Relaxed structures from a DFT study of CH2NH adsorbed on Si-terminated TiSi(210) (axes b < c < a)

They can include metastable forms and reference structures, such as a clean host or a free molecule. Learned potentials proposed many of the starting structures, and made any amorphous part.

A slab (CH3NSi32Ti32), relaxed in rev-vdW-DF2 with the first 36 atoms held:
69
Lattice="10.9641 0 0 -4.5495 8.8918 0 0 0 25" pbc="T T F"
Si -0.157 1.901 6
Si 4.657 3.206 6
Si -2.432 6.347 6
Si 2.382 7.652 6
Ti 2.087 3.151 6.142
Ti 6.984 4.295 6.142
Ti -0.188 7.597 6.142
Ti 4.709 8.741 6.142
Ti 1.447 0.019 6.636
Ti 6.344 1.162 6.636
Ti -0.828 4.465 6.636
Ti 4.069 5.608 6.636
Si 3.774 1.107 6.778
Si 8.588 2.413 6.778
Si 1.499 5.553 6.778
Si 6.313 6.859 6.778
Si 8.401 0.67 8.426
Si 2.251 1.975 8.426
Si 6.126 5.116 8.426
Si -0.024 6.421 8.426
Ti -0.319 1.92 8.568
Ti 4.578 3.064 8.568
Ti -2.594 6.366 8.568
Ti 2.303 7.51 8.568
Ti 7.73 3.234 9.062
Ti 1.663 4.377 9.062
Ti 5.455 7.68 9.062
Ti -0.612 8.823 9.062
Si 6.182 1.181 9.204
Si -0.907 4.322 9.204
Si 3.907 5.627 9.204
Si -3.182 8.768 9.204
Si -0.155 0.744 10.852
Si 3.72 3.885 10.852
Si -2.43 5.19 10.852
Si 1.445 8.331 10.852
Ti 8.237 0.718 11.022
Ti 2.166 1.823 11.041
Ti 5.954 5.134 11.032
Ti -0.104 6.276 11.044
Ti 5.321 2.002 11.511
Ti 3.043 6.429 11.498
Ti -3.02 7.582 11.499
Ti -0.773 3.127 11.567
Si 1.509 4.338 11.62
Si 5.358 7.574 11.59
Si -0.762 8.804 11.622
Si 7.617 3.142 11.659
Ti -2.533 5.153 13.34
Si 3.832 8.28 13.316
Ti 1.294 8.374 13.35
Ti -0.308 0.642 13.42
Ti 3.603 3.915 13.352
Si 1.301 2.762 13.504
Si 6.187 3.922 13.549
Si -0.992 7.214 13.523
Ti 0.731 5.395 13.723
Ti 5.594 6.356 13.744
Ti 2.932 0.863 13.762
Ti 7.933 1.871 13.849
Si 5.251 1.839 14.195
Si 3.016 6.279 14.22
Si -3.239 7.683 14.186
Si -0.869 3.526 14.319
N 9.432 1.172 15.146
H 9.212 0.379 15.762
C -0.977 2.346 15.844
H 0.006 2.146 16.311
H 9.309 2.752 16.617

A slab (CH3NSi32Ti32), relaxed in rev-vdW-DF2 with the first 36 atoms held:
69
Lattice="10.9641 0 0 -4.5495 8.8918 0 0 0 25" pbc="T T F"
Si -0.157 1.901 6
Si 4.657 3.206 6
Si -2.432 6.347 6
Si 2.382 7.652 6
Ti 2.087 3.151 6.142
Ti 6.984 4.295 6.142
Ti -0.188 7.597 6.142
Ti 4.709 8.741 6.142
Ti 1.447 0.019 6.636
Ti 6.344 1.162 6.636
Ti -0.828 4.465 6.636
Ti 4.069 5.608 6.636
Si 3.774 1.107 6.778
Si 8.588 2.413 6.778
Si 1.499 5.553 6.778
Si 6.313 6.859 6.778
Si 8.401 0.67 8.426
Si 2.251 1.975 8.426
Si 6.126 5.116 8.426
Si -0.024 6.421 8.426
Ti -0.319 1.92 8.568
Ti 4.578 3.064 8.568
Ti -2.594 6.366 8.568
Ti 2.303 7.51 8.568
Ti 7.73 3.234 9.062
Ti 1.663 4.377 9.062
Ti 5.455 7.68 9.062
Ti -0.612 8.823 9.062
Si 6.182 1.181 9.204
Si -0.907 4.322 9.204
Si 3.907 5.627 9.204
Si -3.182 8.768 9.204
Si -0.155 0.744 10.852
Si 3.72 3.885 10.852
Si -2.43 5.19 10.852
Si 1.445 8.331 10.852
Ti 8.229 0.695 11.036
Ti 2.152 1.821 11.038
Ti 5.957 5.14 11.043
Ti -0.102 6.268 11.021
Ti 5.32 1.998 11.505
Ti -0.753 3.142 11.488
Ti 3.046 6.445 11.518
Ti -3.012 7.61 11.547
Si 7.617 3.13 11.615
Si 1.514 4.357 11.602
Si 5.352 7.582 11.634
Si -0.754 8.81 11.636
Ti -2.461 5.018 13.346
Ti -0.158 0.612 13.404
Si 1.311 2.781 13.432
Ti 3.592 3.931 13.354
Si -0.931 7.117 13.39
Ti 1.331 8.347 13.354
Si 6.179 3.891 13.527
Si 3.916 8.354 13.529
Ti 7.852 1.892 13.75
Ti 2.821 0.762 13.833
Ti 0.66 5.249 13.766
Ti 5.526 6.302 13.761
Si 5.189 1.807 14.172
Si -0.927 3.161 14.168
Si 2.941 6.275 14.199
Si -3.211 7.377 14.223
C 1.168 0.813 15.402
H 0.074 0.559 15.509
N -2.519 8.569 15.467
H 1.4 1.626 16.102
H -1.99 8.344 16.317

A slab (CH3NSi32Ti32), relaxed in rev-vdW-DF2 with the first 36 atoms held:
69
Lattice="10.9641 0 0 -4.5495 8.8918 0 0 0 25" pbc="T T F"
Si -0.157 1.901 6
Si 4.657 3.206 6
Si -2.432 6.347 6
Si 2.382 7.652 6
Ti 2.087 3.151 6.142
Ti 6.984 4.295 6.142
Ti -0.188 7.597 6.142
Ti 4.709 8.741 6.142
Ti 1.447 0.019 6.636
Ti 6.344 1.162 6.636
Ti -0.828 4.465 6.636
Ti 4.069 5.608 6.636
Si 3.774 1.107 6.778
Si 8.588 2.413 6.778
Si 1.499 5.553 6.778
Si 6.313 6.859 6.778
Si 8.401 0.67 8.426
Si 2.251 1.975 8.426
Si 6.126 5.116 8.426
Si -0.024 6.421 8.426
Ti -0.319 1.92 8.568
Ti 4.578 3.064 8.568
Ti -2.594 6.366 8.568
Ti 2.303 7.51 8.568
Ti 7.73 3.234 9.062
Ti 1.663 4.377 9.062
Ti 5.455 7.68 9.062
Ti -0.612 8.823 9.062
Si 6.182 1.181 9.204
Si -0.907 4.322 9.204
Si 3.907 5.627 9.204
Si -3.182 8.768 9.204
Si -0.155 0.744 10.852
Si 3.72 3.885 10.852
Si -2.43 5.19 10.852
Si 1.445 8.331 10.852
Ti 8.234 0.693 11.043
Ti 2.169 1.824 11.023
Ti 5.955 5.138 11.033
Ti -0.115 6.261 11.033
Ti 5.326 2.001 11.516
Ti 3.04 6.442 11.51
Ti -3.03 7.589 11.483
Si 7.63 3.134 11.63
Ti -0.737 3.167 11.552
Si 1.523 4.364 11.646
Si 5.341 7.569 11.61
Si -0.758 8.818 11.586
Ti -0.166 0.54 13.338
Ti 1.329 8.371 13.349
Si 1.346 2.66 13.395
Ti 3.605 3.891 13.361
Si -0.962 7.244 13.356
Si 6.193 3.9 13.53
Ti -2.416 5.035 13.459
Si 3.915 8.329 13.522
Ti 7.806 1.845 13.745
Ti 5.586 6.331 13.744
Ti 2.938 0.801 13.761
Ti 0.575 5.225 13.852
Si 5.221 1.819 14.199
Si -0.91 2.88 14.233
Si 2.93 6.245 14.181
Si -3.184 7.59 14.171
N -1.153 5.277 15.163
C -0.408 4.132 15.648
H 0.718 4.34 15.752
H -1.211 6.064 15.82
H -0.675 3.775 16.657

A slab (CH3NSi32Ti32), relaxed in rev-vdW-DF2 with the first 36 atoms held:
69
Lattice="10.9641 0 0 -4.5495 8.8918 0 0 0 25" pbc="T T F"
Si -0.157 1.901 6
Si 4.657 3.206 6
Si -2.432 6.347 6
Si 2.382 7.652 6
Ti 2.087 3.151 6.142
Ti 6.984 4.295 6.142
Ti -0.188 7.597 6.142
Ti 4.709 8.741 6.142
Ti 1.447 0.019 6.636
Ti 6.344 1.162 6.636
Ti -0.828 4.465 6.636
Ti 4.069 5.608 6.636
Si 3.774 1.107 6.778
Si 8.588 2.413 6.778
Si 1.499 5.553 6.778
Si 6.313 6.859 6.778
Si 8.401 0.67 8.426
Si 2.251 1.975 8.426
Si 6.126 5.116 8.426
Si -0.024 6.421 8.426
Ti -0.319 1.92 8.568
Ti 4.578 3.064 8.568
Ti -2.594 6.366 8.568
Ti 2.303 7.51 8.568
Ti 7.73 3.234 9.062
Ti 1.663 4.377 9.062
Ti 5.455 7.68 9.062
Ti -0.612 8.823 9.062
Si 6.182 1.181 9.204
Si -0.907 4.322 9.204
Si 3.907 5.627 9.204
Si -3.182 8.768 9.204
Si -0.155 0.744 10.852
Si 3.72 3.885 10.852
Si -2.43 5.19 10.852
Si 1.445 8.331 10.852
Ti 8.232 0.693 11.038
Ti 2.171 1.827 11.045
Ti 5.959 5.153 11.025
Ti -0.1 6.265 11.034
Ti 5.321 1.994 11.505
Ti -0.743 3.135 11.506
Ti 3.049 6.445 11.511
Ti -3.031 7.58 11.524
Si 7.629 3.135 11.608
Si 1.519 4.348 11.628
Si -0.761 8.793 11.625
Si 5.341 7.586 11.656
Ti -0.247 0.674 13.351
Ti 3.58 3.917 13.352
Si 6.147 3.865 13.411
Ti -2.555 5.104 13.364
Ti 1.334 8.355 13.353
Si 1.294 2.744 13.537
Si -0.952 7.185 13.483
Si 3.908 8.357 13.537
Ti 2.987 0.886 13.766
Ti 7.879 1.903 13.752
Ti 0.668 5.292 13.767
Ti 5.655 6.324 13.88
Si 5.271 1.826 14.2
Si -0.96 3.232 14.184
Si 2.967 6.278 14.198
Si -3.16 7.856 14.226
N 7.458 6.35 15.205
H -2.733 5.777 15.603
C 6.197 6.337 15.938
H 6.023 5.383 16.45
H 6.042 7.217 16.572

A slab (CH3NSi32Ti32), relaxed in rev-vdW-DF2 with the first 36 atoms held:
69
Lattice="10.9641 0 0 -4.5495 8.8918 0 0 0 25" pbc="T T F"
Si -0.157 1.901 6
Si 4.657 3.206 6
Si -2.432 6.347 6
Si 2.382 7.652 6
Ti 2.087 3.151 6.142
Ti 6.984 4.295 6.142
Ti -0.188 7.597 6.142
Ti 4.709 8.741 6.142
Ti 1.447 0.019 6.636
Ti 6.344 1.162 6.636
Ti -0.828 4.465 6.636
Ti 4.069 5.608 6.636
Si 3.774 1.107 6.778
Si 8.588 2.413 6.778
Si 1.499 5.553 6.778
Si 6.313 6.859 6.778
Si 8.401 0.67 8.426
Si 2.251 1.975 8.426
Si 6.126 5.116 8.426
Si -0.024 6.421 8.426
Ti -0.319 1.92 8.568
Ti 4.578 3.064 8.568
Ti -2.594 6.366 8.568
Ti 2.303 7.51 8.568
Ti 7.73 3.234 9.062
Ti 1.663 4.377 9.062
Ti 5.455 7.68 9.062
Ti -0.612 8.823 9.062
Si 6.182 1.181 9.204
Si -0.907 4.322 9.204
Si 3.907 5.627 9.204
Si -3.182 8.768 9.204
Si -0.155 0.744 10.852
Si 3.72 3.885 10.852
Si -2.43 5.19 10.852
Si 1.445 8.331 10.852
Ti 8.229 0.687 11.033
Ti 2.175 1.829 11.045
Ti 5.96 5.154 11.035
Ti -0.112 6.272 11.056
Ti 5.313 1.983 11.504
Ti -0.746 3.135 11.504
Ti 3.049 6.452 11.513
Si 7.625 3.127 11.597
Si 1.518 4.357 11.624
Ti -3.039 7.57 11.559
Si -0.766 8.781 11.64
Si 5.346 7.589 11.663
Ti -0.267 0.75 13.31
Ti 3.591 3.925 13.352
Si 6.144 3.87 13.384
Ti -2.537 5.074 13.366
Ti 1.334 8.364 13.361
Si 1.308 2.767 13.528
Si 3.919 8.385 13.54
Si -0.962 7.199 13.57
Ti 2.998 0.918 13.766
Ti 7.882 1.924 13.756
Ti 0.691 5.307 13.772
Ti 5.718 6.342 13.85
Si 5.293 1.845 14.213
Si -0.934 3.229 14.182
Si 3.012 6.29 14.196
Si -3.177 7.93 14.203
C 7.221 5.53 15.347
H -2.658 5.236 15.449
N 6.98 6.926 15.492
H 6.638 4.894 16.028
H 6.637 7.313 16.377
